Relaxed surfaces of InZr3S6 (P-31m)

Miller indices refer to the conventional cell with roughly a = 6.3 Å, c = 7.8 Å. A slab's termination, or an adsorbate's site, needn't be the most stable one. Unless it was free, the lattice is the bulk crystal's, which may come from another functional.

A (0001) slab (4 In, 24 S and 12 Zr atoms), relaxed in r2SCAN:
40
Lattice="6.3255 0 0 0 10.9561 0 0 0 30.5974" pbc="T T F"
In 6.318 0 7.918
S 4.244 0 9.928
S 1.044 1.786 9.926
S 4.22 3.602 9.88
S 1.015 5.478 9.873
S 4.22 7.354 9.88
S 1.044 9.171 9.926
Zr 3.161 5.478 11.236
Zr 3.17 1.832 11.419
Zr 6.311 3.661 11.371
Zr 6.311 7.295 11.371
Zr 3.17 9.124 11.419
Zr 6.316 0 11.514
S 2.112 3.691 12.837
S 5.233 5.478 12.834
S 2.112 7.265 12.837
S 2.132 0 12.92
S 5.264 1.865 12.917
S 5.264 9.091 12.917
In 3.173 5.478 15.103
In 6.315 0 15.495
S 4.224 3.613 17.68
S 1.031 5.478 17.678
S 4.224 7.343 17.68
S 4.255 0 17.763
S 1.051 1.787 17.76
S 1.051 9.169 17.76
Zr 3.172 5.478 19.084
Zr 3.177 1.817 19.227
Zr 6.319 3.646 19.178
Zr 6.319 7.31 19.178
Zr 3.177 9.14 19.227
Zr 0.002 0 19.361
S 2.147 0 20.724
S 5.268 1.876 20.717
S 2.119 3.693 20.672
S 5.245 5.478 20.669
S 2.119 7.264 20.672
S 5.268 9.08 20.717
In 3.17 5.478 22.679

A (0001) slab (2 In, 12 S and 6 Zr atoms), relaxed in r2SCAN with the first 7 atoms held:
20
Lattice="6.3255 0 0 -3.1628 5.4781 0 0 0 28.1881" pbc="T T F"
In 0 0 12.889
S 4.217 0 15.299
S 1.054 1.826 15.299
S -2.109 3.652 15.299
Zr 0 0 16.789
Zr 3.163 1.826 16.789
Zr 0 3.652 16.789
S 4.196 0 7.542
S 1.065 1.844 7.542
S -2.098 3.634 7.542
Zr 0 0 8.921
Zr 3.163 1.826 9.016
Zr 0 3.652 9.016
S 2.089 0 10.488
S -1.044 1.809 10.488
S 2.118 3.669 10.488
S 2.106 0 18.317
S -1.053 1.824 18.317
S 2.11 3.654 18.317
In 0 0 20.274
